Relaxed structures: Pmc21 ScAlN2(010) [wurtzite (10-10)] on Pnma Na2S5(110)

6 cells of ScAlN2(010) on 1 of Na2S5(110), with [10-1] along [001]; the film is strained by −0.1% and −5.0% in the plane and +2.8% along its normal. The learned potential PET-MAD placed the film on the substrate, for up to three pairs of terminations. DFT then relaxed up to 6 Å on each side of the interface, with the rest of the substrate held and the rest of the film rigid, and the same atoms of each slab alone.

The interface (48 Al, 96 N, 24 Na, 60 S and 48 Sc atoms), relaxed in r2SCAN+rVV10:
276
Lattice="5.7396 0 0 0 16.257 0 0 0 57.6" pbc="T T F"
S 4.973 3.686 6.68
Na 1.484 5.383 7.008
S 0.855 2.805 7.59
S 4.072 4.996 8.031
S 5.031 6.871 8.035
S 4.861 10.511 8.142
Na 0.053 0.57 9.04
Na 2.902 8.739 9.039
S 0.859 6.737 9.385
S 0.676 10.546 9.443
S 1.556 12.45 9.451
S 3.55 2.201 10.017
S 4.772 14.572 10.146
Na 1.219 3.988 10.197
Na 4.078 11.833 10.721
S 1.979 1.225 10.922
S 0.669 13.622 10.928
S 4.471 3.37 11.475
S 3.522 5.218 11.57
S 3.872 9.099 11.572
Na 0.016 7.056 12.177
Na 2.879 15.133 12.204
S 2.228 8.897 12.798
S 1.92 5.041 12.859
S 1.295 10.741 12.9
S 5.097 0.478 13.349
Na 1.693 2.294 13.506
S 3.82 12.84 13.486
Na 4.563 10.054 14.205
S 0.95 15.766 14.226
S 2.228 11.87 14.363
S 4.165 1.607 14.812
S 5.097 3.451 14.914
S 4.79 7.307 14.852
Na 2.87 5.292 15.531
Na 0 13.421 15.531
S 0.642 7.133 16.149
S 0.95 3.277 16.21
S 1.575 8.977 16.251
S 3.512 14.971 16.699
S 4.79 11.076 16.836
Na 1.177 0.53 16.857
Na 4.047 8.29 17.556
S 1.92 14.002 17.577
S 0.642 10.106 17.714
S 3.82 5.543 18.203
S 4.444 16.1 18.162
S 3.512 1.687 18.265
Na 0 3.528 18.882
Na 2.87 11.656 18.882
S 2.228 5.369 19.499
S 1.92 1.513 19.561
S 1.295 7.213 19.602
S 5.097 13.207 20.05
S 3.82 9.312 20.187
Na 1.693 15.023 20.208
Na 4.563 6.526 20.907
S 0.95 12.238 20.927
S 2.228 8.342 21.064
S 4.165 14.336 21.513
S 4.79 3.779 21.554
S 5.174 16.136 21.712
Na 5.657 10.079 22.124
Na 2.83 1.778 22.193
S 0.608 3.634 22.904
S 1.601 5.451 22.909
S 1.069 15.904 22.963
S 4.942 7.729 23.261
Na 4.052 4.959 24.331
S 0.682 6.712 24.286
Na 1.674 13.55 24.744
S 3.482 2.206 24.846
Na 2.911 8.544 24.915
S 3.756 11.505 25.035
Na 5.53 0.375 25.294
S 4.973 12.915 26.018
S 2.097 10.796 26.109
S 3.806 14.63 26.095
S 1.861 2.06 26.155
S 1.273 4.091 26.449
S 3.891 6.766 26.688
Na 4.394 3.318 27.058
S 1.836 7.065 27.324
S 0.926 15.166 27.388
Sc 3.581 0.355 28.723
Sc 3.764 8.587 28.745
Sc 5.009 13.732 28.714
Sc 1.495 2.991 28.843
Sc 5.271 5.673 28.839
Sc 1.547 11.182 28.758
N 5.463 1.786 28.899
N 5.479 9.897 28.943
N 1.757 15.398 28.934
N 3.649 4.435 29.03
N 1.817 7.162 28.993
N 3.377 12.531 29.008
Al 0.449 0.266 29.827
Al 4.271 11.098 29.844
Al 2.225 13.744 29.839
N 2.756 1.783 29.935
Al 4.297 2.909 29.917
Al 2.426 5.539 29.909
N 4.775 7.298 29.942
Al 0.596 8.483 29.869
N 2.693 9.91 29.899
N 0.645 12.69 29.878
N 4.638 15.401 29.915
N 0.835 4.543 29.977
N 0.818 0.487 31.636
N 2.666 14.049 31.621
N 4.656 3.18 31.709
N 2.786 5.932 31.664
Al 4.333 7.021 31.749
N 0.874 8.624 31.682
N 4.581 11.299 31.675
Al 0.387 12.422 31.727
Al 4.235 15.125 31.716
Al 2.371 1.564 31.752
Al 0.453 4.277 31.784
Al 2.419 9.736 31.757
N 3.554 0.381 32.724
N 1.666 3.097 32.725
N 5.503 5.814 32.731
N 3.594 8.527 32.73
N 1.614 11.253 32.705
N 5.421 13.943 32.708
Sc 5.332 1.621 32.793
Sc 3.425 4.36 32.795
Sc 1.538 7.07 32.786
Sc 5.357 9.784 32.787
Sc 3.382 12.513 32.772
Sc 1.469 15.199 32.773
Sc 3.428 0.287 34.88
N 5.477 1.734 34.933
Sc 1.515 2.997 34.88
N 3.564 4.444 34.933
Sc 5.341 5.706 34.88
N 1.65 7.153 34.933
Sc 3.428 8.416 34.88
N 5.477 9.863 34.933
Sc 1.515 11.125 34.88
N 3.564 12.572 34.933
Sc 5.341 13.835 34.88
N 1.65 15.282 34.933
Al 0.462 0.22 35.902
Al 4.288 2.93 35.902
Al 2.375 5.639 35.902
Al 0.462 8.349 35.902
Al 4.288 11.058 35.902
Al 2.375 13.768 35.902
N 2.74 1.833 36.02
N 0.827 4.542 36.02
N 4.653 7.252 36.02
N 2.74 9.961 36.02
N 0.827 12.671 36.02
N 4.653 15.38 36.02
N 0.828 0.475 37.708
N 4.654 3.185 37.708
N 2.741 5.894 37.708
N 0.828 8.604 37.708
N 4.654 11.313 37.708
N 2.741 14.023 37.708
Al 2.376 1.575 37.827
Al 0.463 4.284 37.827
Al 4.289 6.994 37.827
Al 2.376 9.703 37.827
Al 0.463 12.412 37.827
Al 4.289 15.122 37.827
N 3.563 0.376 38.797
Sc 5.344 1.642 38.849
N 1.65 3.085 38.797
Sc 3.43 4.351 38.849
N 5.476 5.795 38.797
Sc 1.517 7.061 38.849
N 3.563 8.505 38.797
Sc 5.344 9.77 38.849
N 1.65 11.214 38.797
Sc 3.43 12.48 38.849
N 5.476 13.924 38.797
Sc 1.517 15.189 38.849
Sc 3.428 0.287 40.959
N 5.477 1.734 41.012
Sc 1.515 2.997 40.959
N 3.564 4.444 41.012
Sc 5.341 5.706 40.959
N 1.65 7.153 41.012
Sc 3.428 8.416 40.959
N 5.477 9.863 41.012
Sc 1.515 11.125 40.959
N 3.564 12.572 41.012
Sc 5.341 13.835 40.959
N 1.65 15.282 41.012
Al 0.462 0.22 41.981
Al 4.288 2.93 41.981
Al 2.375 5.639 41.981
Al 0.462 8.349 41.981
Al 4.288 11.058 41.981
Al 2.375 13.768 41.981
N 2.74 1.833 42.099
N 0.827 4.542 42.099
N 4.653 7.252 42.099
N 2.74 9.961 42.099
N 0.827 12.671 42.099
N 4.653 15.38 42.099
N 0.828 0.475 43.787
N 4.654 3.185 43.787
N 2.741 5.894 43.787
N 0.828 8.604 43.787
N 4.654 11.313 43.787
N 2.741 14.023 43.787
Al 2.376 1.575 43.906
Al 0.463 4.284 43.906
Al 4.289 6.994 43.906
Al 2.376 9.703 43.906
Al 0.463 12.412 43.906
Al 4.289 15.122 43.906
N 3.563 0.376 44.876
Sc 5.344 1.642 44.928
N 1.65 3.085 44.876
Sc 3.43 4.351 44.928
N 5.476 5.795 44.876
Sc 1.517 7.061 44.928
N 3.563 8.505 44.876
Sc 5.344 9.77 44.928
N 1.65 11.214 44.876
Sc 3.43 12.48 44.928
N 5.476 13.924 44.876
Sc 1.517 15.189 44.928
Sc 3.433 0.286 47.03
Sc 1.52 2.995 47.03
Sc 5.346 5.705 47.03
Sc 3.433 8.414 47.03
Sc 1.52 11.124 47.03
Sc 5.346 13.833 47.03
N 5.476 1.729 47.079
N 3.562 4.439 47.079
N 1.649 7.148 47.079
N 5.476 9.858 47.079
N 3.562 12.567 47.079
N 1.649 15.277 47.079
Al 0.46 0.211 48.031
Al 4.286 2.921 48.031
Al 2.373 5.63 48.031
Al 0.46 8.34 48.031
Al 4.286 11.049 48.031
Al 2.373 13.759 48.031
N 2.737 1.825 48.156
N 0.823 4.535 48.156
N 4.65 7.244 48.156
N 2.737 9.954 48.156
N 0.823 12.663 48.156
N 4.65 15.373 48.156
N 0.828 0.473 49.847
N 4.654 3.182 49.847
N 2.741 5.892 49.847
N 0.828 8.601 49.847
N 4.654 11.311 49.847
N 2.741 14.02 49.847
Al 2.415 1.597 50.003
Al 0.502 4.307 50.003
Al 4.328 7.016 50.003
Al 2.415 9.726 50.003
Al 0.502 12.435 50.003
Al 4.328 15.145 50.003
N 3.601 0.405 50.909
Sc 5.348 1.643 50.929
N 1.688 3.114 50.909
Sc 3.434 4.352 50.929
N 5.514 5.824 50.909
Sc 1.521 7.062 50.929
N 3.601 8.533 50.909
Sc 5.348 9.771 50.929
N 1.688 11.243 50.909
Sc 3.434 12.481 50.929
N 5.514 13.952 50.909
Sc 1.521 15.19 50.929

The strained slab of Pmc21 ScAlN2(010) [wurtzite (10-10)] alone (48 Al, 96 N and 48 Sc atoms), relaxed in r2SCAN+rVV10:
192
Lattice="5.7396 0 0 0 16.257 0 0 0 35.84" pbc="T T F"
Sc 3.419 0.278 6.9
N 5.532 1.774 6.928
Sc 1.506 2.988 6.9
N 3.619 4.483 6.929
Sc 5.333 5.698 6.9
N 1.705 7.193 6.929
Sc 3.42 8.407 6.9
N 5.532 9.902 6.929
Sc 1.507 11.117 6.9
N 3.619 12.612 6.929
Sc 5.333 13.826 6.901
N 1.705 15.321 6.929
Al 0.5 0.244 7.822
Al 4.327 2.953 7.822
Al 2.414 5.663 7.822
Al 0.501 8.372 7.822
Al 4.328 11.082 7.822
Al 2.414 13.791 7.822
N 2.748 1.835 7.975
N 0.835 4.544 7.975
N 4.661 7.254 7.975
N 2.748 9.963 7.975
N 0.835 12.673 7.975
N 4.661 15.383 7.975
N 0.832 0.479 9.664
N 4.659 3.189 9.663
N 2.746 5.898 9.663
N 0.833 8.608 9.663
N 4.659 11.317 9.664
N 2.746 14.027 9.664
Al 2.377 1.572 9.795
Al 0.463 4.282 9.795
Al 4.29 6.991 9.795
Al 2.377 9.701 9.795
Al 0.464 12.41 9.795
Al 4.29 15.12 9.795
N 3.572 0.387 10.743
N 1.659 3.096 10.743
N 5.485 5.805 10.743
N 3.572 8.515 10.743
N 1.659 11.224 10.743
N 5.485 13.934 10.743
Sc 5.344 1.642 10.79
Sc 3.431 4.351 10.79
Sc 1.518 7.061 10.79
Sc 5.345 9.77 10.79
Sc 3.431 12.48 10.79
Sc 1.518 15.19 10.79
Sc 3.437 0.285 12.898
Sc 1.523 2.995 12.898
Sc 5.35 5.705 12.898
Sc 3.437 8.414 12.898
Sc 1.523 11.123 12.898
Sc 5.35 13.833 12.898
N 5.485 1.732 12.951
N 3.572 4.442 12.951
N 1.659 7.151 12.951
N 5.485 9.861 12.951
N 3.572 12.57 12.951
N 1.659 15.28 12.951
Al 0.47 0.219 13.92
Al 4.296 2.928 13.92
Al 2.383 5.638 13.92
Al 0.47 8.347 13.92
Al 4.296 11.056 13.92
Al 2.383 13.766 13.92
N 2.748 1.831 14.038
N 0.835 4.54 14.038
N 4.661 7.25 14.038
N 2.748 9.959 14.038
N 0.835 12.669 14.038
N 4.661 15.378 14.038
N 0.836 0.473 15.726
N 4.662 3.183 15.726
N 2.749 5.893 15.726
N 0.836 8.602 15.726
N 4.662 11.312 15.726
N 2.749 14.021 15.726
Al 2.384 1.573 15.845
Al 0.471 4.282 15.845
Al 4.298 6.992 15.845
Al 2.384 9.701 15.845
Al 0.471 12.411 15.845
Al 4.298 15.12 15.845
N 3.571 0.374 16.815
N 1.658 3.083 16.815
N 5.484 5.793 16.815
N 3.571 8.503 16.815
N 1.658 11.212 16.815
N 5.484 13.922 16.815
Sc 5.352 1.64 16.867
Sc 3.439 4.349 16.867
Sc 1.526 7.059 16.867
Sc 5.352 9.768 16.867
Sc 3.439 12.478 16.867
Sc 1.526 15.187 16.867
Sc 3.437 0.285 18.977
N 5.485 1.732 19.03
Sc 1.523 2.995 18.977
N 3.572 4.442 19.03
Sc 5.35 5.705 18.977
N 1.659 7.151 19.03
Sc 3.437 8.414 18.977
N 5.485 9.861 19.03
Sc 1.523 11.123 18.977
N 3.572 12.57 19.03
Sc 5.35 13.833 18.977
N 1.659 15.28 19.03
Al 0.47 0.219 19.999
Al 4.296 2.928 19.999
Al 2.383 5.638 19.999
Al 0.47 8.347 19.999
Al 4.296 11.056 19.999
Al 2.383 13.766 19.999
N 2.748 1.831 20.117
N 0.835 4.54 20.117
N 4.661 7.25 20.117
N 2.748 9.959 20.117
N 0.835 12.669 20.117
N 4.661 15.378 20.117
N 0.836 0.473 21.805
N 4.662 3.183 21.805
N 2.749 5.893 21.805
N 0.836 8.602 21.805
N 4.662 11.312 21.805
N 2.749 14.021 21.805
Al 2.384 1.573 21.924
Al 0.471 4.282 21.924
Al 4.298 6.992 21.924
Al 2.384 9.701 21.924
Al 0.471 12.411 21.924
Al 4.298 15.12 21.924
N 3.571 0.374 22.894
Sc 5.352 1.64 22.946
N 1.658 3.083 22.894
Sc 3.439 4.349 22.946
N 5.484 5.793 22.894
Sc 1.526 7.059 22.946
N 3.571 8.503 22.894
Sc 5.352 9.768 22.946
N 1.658 11.212 22.894
Sc 3.439 12.478 22.946
N 5.484 13.922 22.894
Sc 1.526 15.187 22.946
Sc 3.442 0.284 25.048
Sc 1.528 2.993 25.048
Sc 5.355 5.703 25.048
Sc 3.442 8.412 25.048
Sc 1.528 11.122 25.048
Sc 5.355 13.831 25.048
N 5.484 1.728 25.097
N 3.571 4.437 25.097
N 1.658 7.146 25.097
N 5.484 9.856 25.097
N 3.571 12.566 25.097
N 1.658 15.275 25.097
Al 0.468 0.209 26.049
Al 4.294 2.919 26.049
Al 2.381 5.628 26.049
Al 0.468 8.338 26.049
Al 4.294 11.047 26.049
Al 2.381 13.757 26.049
N 2.745 1.823 26.174
N 0.832 4.533 26.174
N 4.658 7.242 26.174
N 2.745 9.952 26.174
N 0.832 12.662 26.174
N 4.658 15.371 26.174
N 0.836 0.471 27.865
N 4.662 3.18 27.865
N 2.749 5.89 27.865
N 0.836 8.6 27.865
N 4.662 11.309 27.865
N 2.749 14.018 27.865
Al 2.423 1.595 28.021
Al 0.51 4.305 28.021
Al 4.337 7.014 28.021
Al 2.423 9.724 28.021
Al 0.51 12.434 28.021
Al 4.337 15.143 28.021
N 3.609 0.403 28.927
Sc 5.356 1.641 28.947
N 1.696 3.112 28.927
Sc 3.443 4.35 28.947
N 5.522 5.822 28.927
Sc 1.53 7.06 28.947
N 3.609 8.531 28.927
Sc 5.356 9.769 28.947
N 1.696 11.241 28.927
Sc 3.443 12.479 28.947
N 5.522 13.95 28.927
Sc 1.53 15.188 28.947
